Relaxed crystal structures

Ca2MgPt2 (Immm), relaxed in r2SCAN:
{"group": "Immm", "cell": {"a": 4.303, "b": 5.826, "c": 8.768}, "sites": [["Ca", "4i", 0, 0, 0.2999], ["Mg", "2b", 0, 0.5, 0.5], ["Pt", "4g", 0, 0.2678, 0]]}

CaMg2Pt2 (I4/mmm), relaxed in r2SCAN:
{"group": "I4/mmm", "cell": {"a": 4.142, "c": 11.908}, "sites": [["Ca", "2a", 0, 0, 0], ["Mg", "4d", 0, 0.5, 0.25], ["Pt", "4e", 0, 0, 0.3908]]}

CaMgPt2 (P63/mmc), relaxed in r2SCAN:
{"group": "P6_3/mmc", "cell": {"a": 4.485, "c": 8.943}, "sites": [["Ca", "2c", "1/3", "2/3", 0.25], ["Mg", "2a", 0, 0, 0], ["Pt", "4f", "1/3", "2/3", 0.5882]]}

CaMgPt2 (P4/mmm), relaxed in r2SCAN:
{"group": "P4/mmm", "cell": {"a": 3.177, "c": 7.088}, "sites": [["Ca", "1a", 0, 0, 0], ["Mg", "1b", 0, 0, 0.5], ["Pt", "2h", 0.5, 0.5, 0.2812]]}

CaMg2Pt2 (P4/mmm), relaxed in r2SCAN:
{"group": "P4/mmm", "cell": {"a": 4.205, "c": 5.79}, "sites": [["Ca", "1a", 0, 0, 0], ["Mg", "2e", 0, 0.5, 0.5], ["Pt", "2h", 0.5, 0.5, 0.2231]]}

CaMg2Ni2 (I4/mmm), relaxed in r2SCAN:
{"group": "I4/mmm", "cell": {"a": 4.171, "c": 10.879}, "sites": [["Ca", "2a", 0, 0, 0], ["Mg", "4d", 0, 0.5, 0.25], ["Ni", "4e", 0, 0, 0.3974]]}

CaMg2Ga2 (I4/mmm), relaxed in r2SCAN:
{"group": "I4/mmm", "cell": {"a": 4.357, "c": 11.861}, "sites": [["Ca", "2a", 0, 0, 0], ["Mg", "4d", 0, 0.5, 0.25], ["Ga", "4e", 0, 0, 0.3969]]}

CaMg2Cu2 (I4/mmm), relaxed in BEEF-vdW:
{"group": "I4/mmm", "cell": {"a": 4.274, "c": 11.773}, "sites": [["Ca", "2a", 0, 0, 0], ["Mg", "4d", 0, 0.5, 0.25], ["Cu", "4e", 0, 0, 0.3964]]}

CaMg2Cu2 (P4/mmm), relaxed in r2SCAN:
{"group": "P4/mmm", "cell": {"a": 4.245, "c": 5.683}, "sites": [["Ca", "1a", 0, 0, 0], ["Mg", "2e", 0, 0.5, 0.5], ["Cu", "2h", 0.5, 0.5, 0.2077]]}

Ca2MgCu2 (Immm), relaxed in BEEF-vdW:
{"group": "Immm", "cell": {"a": 4.35, "b": 6.132, "c": 8.982}, "sites": [["Ca", "4i", 0, 0, 0.2963], ["Mg", "2b", 0, 0.5, 0.5], ["Cu", "4g", 0, 0.2898, 0]]}

CaMgGa3 (I-4m2), relaxed in r2SCAN:
{"group": "I-4m2", "cell": {"a": 4.259, "c": 11.367}, "sites": [["Ca", "2a", 0, 0, 0], ["Mg", "2c", 0, 0.5, 0.25], ["Ga", "2d", 0, 0.5, 0.75], ["Ga", "4e", 0, 0, 0.3919]]}
